Relaxed structures from a DFT study of randomly placed B atoms on Si sites in WSi2 (I4/mmm); 12.2 per 100 lattice sites, or 18% of the Si sites

They can include metastable forms, forms that only their symmetry keeps from distorting, and reference structures, such as a clean host or a free molecule. Many lattices were held, and may come from another functional. Learned potentials proposed many of the starting structures, and made any amorphous part.

A periodic cell (23 B, 103 Si and 63 W atoms), relaxed in PBEsol with the lattice free:
189
Lattice="-10.9677 4.6942 3.8759 6.2717 9.3891 7.7636 1.5623 7.8278 -11.6451" pbc="T T T"
Si -0.009 9.284 -10.283
B 1.533 7.821 -8.968
B -4.693 10.956 -8.92
W 0.008 6.281 -7.824
W -3.096 9.423 -7.79
W -0.021 9.379 -7.783
W 3.112 9.396 -7.802
W -6.272 12.506 -7.773
W -3.127 12.478 -7.765
W -0.008 12.504 -7.723
B -1.564 10.954 -6.633
Si -1.58 7.816 -6.541
Si 1.542 7.834 -6.515
Si -4.703 10.956 -6.506
Si 1.564 10.951 -6.488
Si 1.587 14.078 -6.463
Si -7.99 10.959 -6.4
Si -7.878 14.102 -6.432
Si -3.133 6.229 -5.202
Si -0.013 6.251 -5.187
Si -6.265 9.384 -5.185
Si -3.075 9.44 -5.2
Si -0.071 9.446 -5.216
Si 3.118 9.395 -5.168
Si -6.289 12.506 -5.191
Si -3.078 12.466 -5.21
Si -0.039 12.477 -5.182
Si 6.234 15.674 -5.151
Si 3.137 12.527 -5.149
B -6.277 15.656 -5.096
W -1.532 4.624 -3.898
W 1.514 4.638 -3.872
W -4.665 7.824 -3.878
W -1.594 7.83 -3.872
W 1.544 7.823 -3.873
W -4.676 10.932 -3.864
W -7.891 10.95 -3.911
W 1.583 10.984 -3.858
W -4.723 14.101 -3.898
W -1.547 14.097 -3.878
W -1.547 17.23 -3.871
W 1.604 17.205 -3.85
W -1.577 10.94 -3.841
W 4.686 10.998 -3.85
W 1.662 14.089 -3.795
W 4.667 14.084 -3.847
W 4.671 17.208 -3.839
B 0.009 3.067 -2.779
B -3.135 9.365 -2.727
B 3.174 12.549 -2.656
Si -3.065 6.162 -2.569
Si -9.437 9.363 -2.645
Si -6.269 9.372 -2.599
Si 0.006 9.393 -2.576
Si -6.28 12.508 -2.603
Si -3.121 12.533 -2.585
Si -6.282 15.652 -2.631
Si -3.133 15.666 -2.582
B 3.195 15.675 -2.622
Si -0.081 6.176 -2.547
Si 3.129 9.406 -2.548
Si 0.082 12.598 -2.519
Si 0.095 15.594 -2.535
Si 6.268 15.697 -2.507
Si 3.165 18.795 -2.536
Si 4.64 14.041 -1.404
Si 1.494 4.641 -1.294
Si -4.685 4.67 -1.302
Si -7.858 7.795 -1.308
Si -4.628 7.847 -1.334
Si -1.613 7.866 -1.317
Si -7.864 10.935 -1.3
Si -4.634 10.901 -1.319
Si -1.581 10.919 -1.298
Si 1.608 11.017 -1.297
Si 4.7 11.091 -1.335
Si -4.711 14.095 -1.281
Si -4.721 17.218 -1.25
Si -1.546 17.224 -1.275
Si 1.651 17.173 -1.335
Si -1.579 20.349 -1.279
Si 1.533 7.806 -1.221
Si -1.564 14.098 -1.242
B 1.543 14.102 -1.215
B 4.714 17.179 -1.245
B -1.591 4.73 -1.14
W 3.147 15.628 -0.096
W -0.013 0.018 0.005
W -3.052 3.172 -0.02
W -0.084 3.211 -0.003
W -0.073 6.147 -0.001
W -6.28 6.23 -0.019
W -3.075 6.185 0.006
W 3.054 6.267 0.04
W -6.277 9.378 0.001
W -3.12 9.382 0.021
W 0.031 9.37 0.023
W -6.279 12.517 0.005
W -3.113 12.547 0.029
W 3.121 12.542 -0.04
W -0.004 12.568 0.024
W 0.01 15.624 0.008
W -3.142 15.66 0.029
W -3.194 18.765 0.04
W 0.024 18.803 -0.013
W 3.133 9.43 0.097
B -1.583 4.669 1.121
B 1.518 4.776 1.198
B 4.708 11.012 1.167
B -1.555 14.107 1.235
Si 4.711 14.072 1.244
B -4.743 17.243 1.225
Si -4.745 4.619 1.333
Si -7.801 4.653 1.298
Si -7.853 7.801 1.3
Si -4.69 7.793 1.294
Si -1.509 7.803 1.297
Si -7.884 10.94 1.305
Si -4.695 10.966 1.307
Si -1.477 11.035 1.349
Si 1.543 10.998 1.345
Si 1.54 14.034 1.29
Si -4.716 14.111 1.322
Si 1.595 17.205 1.267
Si -1.635 17.277 1.327
B 1.827 8.087 1.445
Si -0.007 3.241 2.494
Si 0.061 6.178 2.499
Si -9.496 6.325 2.547
Si 3.012 6.269 2.515
Si 3.207 12.413 2.511
Si 6.217 12.404 2.503
Si -0.055 15.587 2.533
Si -3.141 15.661 2.542
Si -3.061 3.166 2.569
Si -6.287 6.248 2.606
Si -3.053 6.188 2.558
B 3.038 9.255 2.596
Si -6.293 9.403 2.622
Si -3.105 9.404 2.593
Si 0.053 9.352 2.578
Si -6.296 12.541 2.64
Si -3.09 12.572 2.577
B 0.027 12.502 2.689
B -3.144 18.793 2.652
W 1.589 4.666 3.834
W 4.721 10.888 3.794
W -1.541 14.06 3.816
W -4.687 17.229 3.81
W -7.905 7.845 3.92
W -4.699 7.817 3.883
W -1.519 7.838 3.903
W 1.573 7.869 3.851
W 4.688 7.865 3.859
W 1.557 10.948 3.864
W -4.703 10.976 3.894
W -1.504 10.963 3.887
W 1.566 14.046 3.852
W -4.748 14.143 3.92
W -1.583 17.221 3.86
B 0.02 9.415 5.015
Si 3.132 9.41 5.138
Si -6.339 6.31 5.207
Si -3.122 6.264 5.176
Si 3.12 6.273 5.162
Si -6.36 9.362 5.216
Si -3.112 9.411 5.175
Si 3.189 12.527 5.167
Si -0.043 12.572 5.178
Si -3.127 12.651 5.231
Si -3.118 15.534 5.212
Si -0.031 15.587 5.179
Si -6.26 12.668 5.266
Si -1.497 10.913 6.438
Si 1.532 10.91 6.43
Si 4.764 11.018 6.398
Si -4.691 7.834 6.472
Si -1.477 7.864 6.463
Si 1.539 7.878 6.468
Si -4.707 10.976 6.463
B -4.698 14.06 6.543
B -1.563 14.051 6.583
W -6.293 9.389 7.746
W 0.008 12.528 7.744
W -3.116 12.554 7.731
W -3.156 15.61 7.73
Si -4.697 14.07 9.01
Si -4.702 10.965 9.062
Si -1.481 11.011 9.093

A periodic cell (23 B, 103 Si and 63 W atoms), relaxed in PBEsol with the lattice free:
189
Lattice="-10.9525 4.6864 3.8812 6.2699 9.3763 7.7906 -1.5758 7.814 -11.6798" pbc="T T T"
Si -3.197 9.279 -10.358
Si -1.504 7.768 -9.13
Si -7.828 10.915 -9.103
W -6.218 9.333 -7.801
W -3.186 9.331 -7.798
W 0.026 9.412 -7.842
W -3.138 12.505 -7.776
B -4.697 7.827 -6.768
B -10.959 10.952 -6.779
Si -1.496 7.894 -6.464
Si -1.536 10.89 -6.468
Si -7.761 11.009 -6.466
Si -4.756 11.021 -6.475
Si -7.792 14.1 -6.447
Si -4.802 14.109 -6.412
Si 0.064 6.211 -5.226
Si -3.184 6.341 -5.238
Si -6.211 9.349 -5.225
Si -3.207 9.353 -5.232
Si -9.423 9.454 -5.213
Si -9.432 12.459 -5.247
Si -3.14 12.55 -5.194
Si -0.022 12.522 -5.196
Si 3.147 15.609 -5.196
B -6.278 12.519 -5.066
B -3.122 15.63 -5.065
B -0.025 15.629 -5.055
B -0.012 9.38 -5.033
B -9.382 15.624 -5.016
B -6.279 15.614 -5.02
W -7.767 14.116 -3.951
W -1.577 4.7 -3.906
W -4.705 7.828 -3.857
W -1.551 7.843 -3.916
W -7.85 7.861 -3.896
W -10.927 10.944 -3.856
W -1.562 10.949 -3.912
W 1.555 10.945 -3.919
W -7.815 10.976 -3.907
W -4.722 11.013 -3.916
W -1.589 14.139 -3.929
W 1.544 14.088 -3.93
W -4.783 14.152 -3.924
W -7.795 17.09 -3.917
W -4.752 17.055 -3.889
W -1.592 17.119 -3.912
B -9.401 9.403 -2.741
B -6.333 15.614 -2.737
Si -0.018 3.113 -2.609
Si -6.23 6.207 -2.557
Si -3.191 6.198 -2.562
Si 0.012 6.25 -2.605
Si -6.268 9.405 -2.587
Si -3.139 9.408 -2.606
Si 0.004 9.398 -2.635
Si -9.412 12.597 -2.587
Si -6.221 12.575 -2.594
Si 3.093 12.59 -2.596
Si -9.434 15.582 -2.598
Si 0.053 18.679 -2.571
Si -3.157 12.697 -2.531
Si -0.029 12.659 -2.547
Si -3.22 15.569 -2.523
Si 0.031 15.57 -2.533
Si 2.996 15.634 -2.531
Si -6.147 18.713 -2.547
Si -3.261 18.692 -2.533
Si -7.728 14.152 -1.367
Si -7.755 17.147 -1.363
Si -1.566 4.682 -1.27
Si -4.713 7.809 -1.267
Si -1.579 7.802 -1.298
Si 1.589 7.79 -1.306
Si -10.911 7.864 -1.345
Si -7.847 7.86 -1.301
Si -7.868 10.922 -1.336
Si -4.696 10.964 -1.277
Si -1.578 10.973 -1.318
Si 1.554 10.971 -1.321
Si -1.574 17.172 -1.322
B -4.642 14.085 -1.176
B -1.561 14.061 -1.172
B 1.565 14.109 -1.174
B -4.663 17.238 -1.183
B -4.707 4.669 -1.134
B 1.573 17.195 -1.089
B -4.68 20.319 -1.093
W -3.137 15.621 -0.052
W -6.171 15.661 -0.095
W -3.144 3.149 -0.005
W -0.019 3.113 0.006
W -6.297 6.248 0.011
W -3.15 6.2 -0.006
W 0.002 6.209 0.008
W -9.374 6.26 -0.004
W -9.363 9.362 0.004
W -3.164 9.402 0.009
W 0.002 9.377 -0.012
W 3.149 9.377 -0.04
W -9.389 12.539 -0.038
W -6.217 12.516 -0.021
W -3.134 12.545 -0.029
W 0.001 12.564 -0.044
W 3.12 12.552 -0.039
W 0.039 15.649 -0.037
W 3.068 15.68 -0.026
W -6.187 18.788 -0.032
W -3.177 18.798 -0.025
W -6.195 21.825 -0.013
W -6.258 9.387 0.052
B -1.564 4.658 1.152
B -7.855 7.809 1.237
B -4.709 10.908 1.19
Si -4.69 14.076 1.245
Si 1.673 4.578 1.298
Si -7.826 4.662 1.333
Si -4.77 4.739 1.305
Si -1.588 7.797 1.288
Si 1.632 7.832 1.313
Si -7.757 10.89 1.311
Si -1.563 10.944 1.281
Si 1.635 10.88 1.311
Si -7.789 14.083 1.256
Si -1.557 14.087 1.259
Si 1.563 14.083 1.263
Si 4.68 14.1 1.288
Si -4.678 17.214 1.253
Si -1.569 17.222 1.278
Si -4.879 7.805 1.379
Si -3.085 3.195 2.549
Si -0.071 3.159 2.548
Si -0.026 6.17 2.548
Si -9.322 6.277 2.545
Si -9.309 9.294 2.535
Si -6.179 12.418 2.532
Si -3.194 12.425 2.548
Si -6.19 18.858 2.534
B -6.206 6.239 2.639
Si -3.098 6.198 2.551
Si 3.158 6.209 2.584
Si -0.009 9.347 2.592
B -6.239 9.353 2.612
Si -3.213 9.393 2.552
Si 0.003 12.49 2.585
Si 3.135 12.503 2.595
Si -3.12 15.641 2.581
Si -6.248 15.663 2.551
Si 0.059 15.705 2.551
B 3.141 9.355 2.744
W -7.714 7.773 3.733
W -4.745 7.782 3.826
W 1.588 7.804 3.844
W -7.832 4.659 3.862
W -4.727 4.722 3.866
W 1.6 4.656 3.866
W -1.59 7.79 3.878
W -7.775 10.878 3.855
W -4.726 10.872 3.868
W -1.569 10.91 3.889
W 1.584 10.896 3.873
W 4.677 10.905 3.879
W -4.689 14.062 3.875
W -1.559 14.065 3.877
W 1.563 14.069 3.874
W -4.672 17.229 3.894
Si -9.287 6.327 5.182
Si 3.097 6.281 5.209
Si -0.007 6.359 5.241
Si -6.252 9.22 5.219
Si -0.002 9.228 5.249
Si 3.087 9.304 5.194
Si -6.301 12.527 5.193
Si -3.134 12.464 5.171
Si 0.054 12.525 5.212
Si 3.077 12.543 5.225
Si -6.3 15.59 5.2
Si -3.115 15.639 5.18
Si -3.155 9.21 5.256
Si -4.701 10.881 6.471
Si -1.56 10.876 6.489
Si 1.554 10.898 6.486
Si 4.691 10.904 6.488
Si -1.554 14.045 6.49
Si -4.689 14.058 6.482
W 3.106 9.331 7.748
W -6.261 12.49 7.756
W -3.114 12.459 7.757
W 0.031 12.49 7.771
Si -4.608 13.989 9.108

A periodic cell (23 B, 103 Si and 63 W atoms), relaxed in PBEsol with the lattice free:
189
Lattice="-4.7089 -4.7099 11.6563 -9.4107 9.4018 -0.0044 -6.2523 -9.3766 -7.7425" pbc="T T T"
W -15.649 0.021 -7.72
Si -10.972 -4.699 -6.483
Si -14.096 -1.54 -6.471
Si -7.777 -7.77 -6.432
Si -9.445 -6.313 -5.198
Si -12.532 -3.122 -5.171
Si -9.386 -3.125 -5.162
Si -15.655 0.047 -5.164
Si -12.511 0.074 -5.145
B -6.244 -6.243 -5.029
W -7.803 -7.794 -3.883
W -10.962 -4.69 -3.869
W -7.802 -4.704 -3.877
W -4.627 -4.721 -3.89
W -14.09 -1.531 -3.861
W -10.947 -1.516 -3.855
W -7.838 -1.522 -3.857
W -14.052 1.677 -3.873
W -10.966 1.687 -3.814
B -12.529 3.192 -2.776
Si -9.453 -9.343 -2.567
Si -6.256 -6.237 -2.603
Si -15.688 -3.138 -2.57
Si -12.522 -3.111 -2.568
Si -9.382 -3.111 -2.562
Si -6.251 -3.11 -2.553
Si -3.096 -3.122 -2.617
Si -15.657 0.038 -2.579
B -9.362 0.053 -2.61
Si -12.488 -6.335 -2.541
Si -9.458 -6.317 -2.541
Si -12.433 0.128 -2.527
Si -6.335 0.094 -2.541
Si -9.345 3.118 -2.521
Si -11.023 4.615 -1.356
Si -7.825 -7.807 -1.272
Si -14.106 -4.722 -1.274
Si -10.951 -4.675 -1.254
Si -4.622 -4.741 -1.303
Si -17.265 -1.56 -1.282
Si -4.704 -1.55 -1.25
Si -14.079 -1.531 -1.273
Si -10.895 -1.475 -1.311
Si -7.862 -1.48 -1.281
Si -1.483 -1.516 -1.336
Si -4.715 1.586 -1.275
Si -14.036 1.654 -1.315
B -10.967 -7.807 -1.154
Si -7.812 -4.669 -1.243
B -10.931 1.575 -1.231
B -7.878 1.594 -1.239
B -7.888 4.65 -1.18
W -9.375 0.084 -0.084
W -9.39 3.101 -0.052
W -9.423 -9.367 -0.003
W -12.515 -6.28 0.004
W -9.408 -6.255 -0.002
W -6.255 -6.234 0.029
W -15.684 -3.135 0.01
W -12.515 -3.119 0.025
W -3.143 -3.109 0.012
W -15.67 0.031 0.017
W -12.499 0.038 0.005
W -6.257 0.018 0.018
W -3.171 0.011 0.017
W -12.5 3.118 -0.003
W -6.311 3.105 -0.027
W -3.158 3.115 -0.007
W -9.398 6.223 -0.03
W -6.331 6.228 -0.032
W -9.35 -3.068 0.05
W -6.27 -3.033 0.105
B -7.79 -1.516 1.209
B -4.692 -1.51 1.197
B -4.682 1.545 1.181
Si -10.965 -10.952 1.31
Si -14.105 -7.823 1.296
Si -10.913 -7.76 1.324
Si -17.274 -4.718 1.278
Si -14.104 -4.706 1.309
Si -17.257 -1.554 1.31
Si -10.892 -1.58 1.328
Si -1.577 -1.555 1.287
Si -14.098 -1.549 1.319
Si -7.825 1.542 1.257
Si -14.095 1.594 1.314
Si -10.946 1.554 1.285
Si -10.986 4.694 1.279
Si -7.849 4.664 1.258
Si -7.894 -7.732 1.361
Si -10.809 -4.674 1.39
Si -7.857 -4.558 1.415
Si -4.77 -4.611 1.358
Si -9.311 -0.086 2.54
Si -6.25 -0.139 2.474
Si -3.274 -0.019 2.507
Si -6.239 3.043 2.544
Si -12.525 -9.381 2.614
Si -9.391 -9.37 2.626
Si -15.766 -6.329 2.568
Si -12.519 -6.24 2.61
Si -6.276 -6.245 2.628
Si -18.858 -3.182 2.581
Si -15.68 -3.122 2.626
Si -12.511 -3.121 2.624
Si -3.193 -3.102 2.563
Si -15.674 0.043 2.629
Si -12.505 0.012 2.634
Si -12.534 3.126 2.625
Si -9.412 3.091 2.603
Si -9.414 6.256 2.591
B -9.391 -3.179 2.709
B -6.282 -3.2 2.672
B -9.402 -6.248 2.773
W -7.829 -1.651 3.791
W -4.754 -1.622 3.834
W -4.722 1.537 3.849
W -10.949 -10.944 3.904
W -14.109 -7.827 3.896
W -10.938 -7.798 3.905
W -7.834 -7.794 3.912
W -17.246 -4.68 3.901
W -14.114 -4.678 3.908
W -10.919 -4.691 3.884
W -7.855 -4.688 3.867
W -4.7 -4.729 3.9
W -1.593 -1.57 3.881
W -17.234 -1.538 3.883
W -14.098 -1.524 3.912
W -10.909 -1.55 3.897
W -7.867 1.504 3.889
W -11.004 4.663 3.887
W -7.845 4.665 3.884
W -10.965 1.528 3.962
W -14.069 1.608 3.957
B -9.418 -0.016 5.036
B -12.486 3.068 5.129
Si -12.469 -9.455 5.236
Si -9.338 -6.308 5.213
Si -15.684 -6.242 5.188
Si -12.534 -6.244 5.2
Si -6.235 -3.211 5.177
Si -3.205 -3.211 5.198
Si -9.393 -3.131 5.151
Si -12.596 -3.035 5.247
Si -6.243 0.007 5.16
Si -9.468 3.047 5.211
Si -9.291 -9.43 5.292
Si -6.148 -6.313 5.298
Si -18.787 -2.977 5.271
Si -15.675 -2.934 5.313
Si -15.661 0.065 5.299
Si -12.596 0.112 5.316
Si -4.728 -1.583 6.446
Si -10.959 -1.491 6.45
Si -7.915 -1.495 6.394
Si -7.914 1.485 6.427
Si -11.104 4.568 6.408
Si -10.947 -7.842 6.496
Si -14.134 -4.652 6.539
Si -10.973 -4.677 6.495
Si -7.825 -4.72 6.477
B -7.825 -7.872 6.612
B -14.132 -1.545 6.643
B -14.124 1.547 6.558
B -11.023 1.549 6.554
B -4.758 -4.711 6.661
B -17.239 -1.546 6.722
W -3.204 -3.222 7.75
W -15.696 -0.034 7.738
W -6.265 0.006 7.735
W -12.614 3.048 7.673
W -9.494 3.061 7.749
W -9.372 -6.292 7.773
W -6.206 -6.288 7.752
W -6.241 -3.189 7.764
W -12.602 -3.111 7.804
W -9.415 -3.118 7.768
W -9.495 0.046 7.752
W -12.537 0.063 7.767
B -4.725 -4.729 8.723
B -10.984 1.575 8.813
Si -7.861 -1.561 9.041
Si -7.844 -4.707 9.063
Si -11.129 -1.542 9.127
Si -14.085 1.482 9.062
Si -6.215 -3.2 10.329
Si -9.512 0.029 10.296
Si -12.562 3.092 10.26

A periodic cell (126 Si and 63 W atoms), relaxed in PBEsol with the lattice free:
189
Lattice="-11.2053 4.8025 3.9058 6.404 9.6069 7.812 1.6012 8.0072 -11.72" pbc="T T T"
Si 1.602 8.007 -9.106
Si -4.802 11.209 -9.107
Si -1.6 11.209 -9.106
Si 1.602 11.209 -9.107
W 0 6.406 -7.813
W -3.202 9.608 -7.813
W 0 9.608 -7.813
W 3.201 9.608 -7.813
Si -1.6 8.007 -6.521
Si 1.602 8.007 -6.521
Si -8.003 11.208 -6.522
Si -4.801 11.209 -6.522
Si -1.6 11.209 -6.522
Si 1.602 11.209 -6.522
Si -3.201 6.405 -5.2
Si 0.001 6.405 -5.2
Si -6.402 9.607 -5.2
Si -3.201 9.608 -5.2
Si 0.001 9.608 -5.2
Si 3.202 9.608 -5.2
Si -6.402 12.81 -5.201
Si -3.201 12.81 -5.201
Si 0.001 12.81 -5.2
Si 3.203 12.81 -5.2
Si -6.402 16.012 -5.201
Si -3.2 16.012 -5.201
Si 0.001 16.013 -5.201
Si 3.203 16.013 -5.2
Si 6.405 16.013 -5.201
W -1.601 4.804 -3.906
W 1.6 4.804 -3.907
W -4.803 8.006 -3.907
W -1.601 8.007 -3.907
W 1.6 8.007 -3.907
W -8.004 11.208 -3.907
W -4.803 11.209 -3.907
W -1.601 11.209 -3.907
W 1.601 11.209 -3.907
W 4.802 11.209 -3.907
W -4.802 14.411 -3.908
W -1.6 14.411 -3.908
W 1.601 14.411 -3.907
W 4.803 14.412 -3.907
Si 0 3.203 -2.614
Si -3.201 6.405 -2.615
Si 0.001 6.405 -2.615
Si -9.604 9.607 -2.615
Si -6.402 9.607 -2.615
Si -3.201 9.607 -2.615
Si 0.001 9.608 -2.615
Si 3.203 9.608 -2.615
Si -6.402 12.81 -2.616
Si -3.2 12.81 -2.615
Si 0.001 12.81 -2.615
Si 3.203 12.81 -2.615
Si -6.402 16.012 -2.616
Si -3.2 16.012 -2.616
Si 0.002 16.012 -2.615
Si 3.203 16.012 -2.615
Si 6.405 16.013 -2.616
Si -4.802 4.803 -1.293
Si -1.6 4.804 -1.293
Si 1.601 4.804 -1.293
Si -8.003 8.005 -1.294
Si -4.802 8.006 -1.294
Si -1.6 8.006 -1.293
Si 1.601 8.006 -1.293
Si -8.003 11.208 -1.294
Si -4.802 11.208 -1.294
Si -1.6 11.208 -1.294
Si 1.602 11.209 -1.294
Si 4.804 11.209 -1.294
Si -4.801 14.411 -1.294
Si -1.6 14.411 -1.294
Si 1.602 14.411 -1.294
Si 4.804 14.411 -1.294
Si -4.801 17.613 -1.295
Si -1.599 17.613 -1.294
Si 1.602 17.613 -1.294
Si 4.804 17.614 -1.294
Si -1.599 20.815 -1.295
W -0.001 0 0
W -3.202 3.202 0
W 0 3.203 0
W -6.404 6.405 0
W -3.202 6.405 0
W 0 6.405 0
W 3.201 6.405 0
W -6.403 9.607 -0.001
W -3.202 9.607 -0.001
W 0 9.607 -0.001
W 3.202 9.608 0
W -6.403 12.809 -0.001
W -3.201 12.81 -0.001
W 0 12.81 -0.001
W 3.202 12.81 -0.001
W 6.403 12.81 -0.001
W -3.201 16.012 -0.001
W 0 16.012 -0.001
W 3.202 16.012 -0.001
W -3.201 19.214 -0.002
W 0.001 19.215 -0.001
Si -1.6 1.601 1.292
Si -8.003 4.803 1.292
Si -4.802 4.803 1.292
Si -1.6 4.803 1.292
Si 1.602 4.804 1.292
Si -8.003 8.006 1.291
Si -4.802 8.006 1.291
Si -1.6 8.006 1.292
Si 1.602 8.006 1.292
Si -8.003 11.208 1.291
Si -4.801 11.208 1.291
Si -1.6 11.208 1.291
Si 1.602 11.208 1.291
Si 4.804 11.208 1.291
Si -4.801 14.41 1.291
Si -1.599 14.41 1.291
Si 1.602 14.411 1.291
Si 4.804 14.411 1.291
Si -4.801 17.613 1.29
Si -1.599 17.613 1.291
Si 1.602 17.613 1.291
Si -9.604 6.404 2.613
Si -6.403 6.404 2.613
Si -3.201 6.404 2.613
Si 0.001 6.405 2.613
Si 3.202 6.405 2.613
Si -6.402 9.606 2.613
Si -3.201 9.607 2.613
Si 0.001 9.607 2.613
Si 3.203 9.607 2.613
Si -6.402 12.809 2.612
Si -3.201 12.809 2.613
Si 0.001 12.809 2.613
Si 3.203 12.809 2.613
Si 6.404 12.81 2.613
Si -3.2 16.011 2.612
Si 0.001 16.011 2.612
Si -3.2 19.214 2.612
W -8.004 4.803 3.906
W -4.803 4.803 3.906
W -1.601 4.803 3.906
W 1.601 4.804 3.906
W -8.004 8.005 3.906
W -4.803 8.006 3.906
W -1.601 8.006 3.906
W 1.601 8.006 3.906
W 4.802 8.006 3.906
W -4.802 11.208 3.906
W -1.601 11.208 3.906
W 1.601 11.208 3.906
W 4.803 11.208 3.906
W -4.802 14.41 3.905
W -1.601 14.41 3.905
W 1.601 14.411 3.905
W -1.6 17.613 3.905
Si -9.604 6.404 5.198
Si -6.402 6.404 5.198
Si -3.201 6.404 5.198
Si 0.001 6.404 5.198
Si 3.203 6.404 5.198
Si -6.402 9.606 5.198
Si -3.2 9.607 5.198
Si 0.001 9.607 5.198
Si 3.203 9.607 5.198
Si -6.402 12.809 5.197
Si -3.2 12.809 5.198
Si 0.001 12.809 5.198
Si 3.203 12.809 5.198
Si -3.2 16.011 5.197
Si 0.001 16.011 5.197
Si -4.801 11.207 6.519
Si -1.6 11.208 6.519
Si 1.602 11.208 6.519
Si 4.803 11.208 6.519
Si -4.801 14.41 6.519
Si -1.599 14.41 6.519
W -6.403 9.606 7.812
W -3.201 9.606 7.812
W 0 9.607 7.812
W 3.202 9.607 7.812
W -3.201 12.809 7.812
W 0 12.809 7.812
W -3.201 16.011 7.812
Si -4.801 11.207 9.104
Si -1.599 11.207 9.104
Si 1.602 11.208 9.104
Si -4.801 14.41 9.104
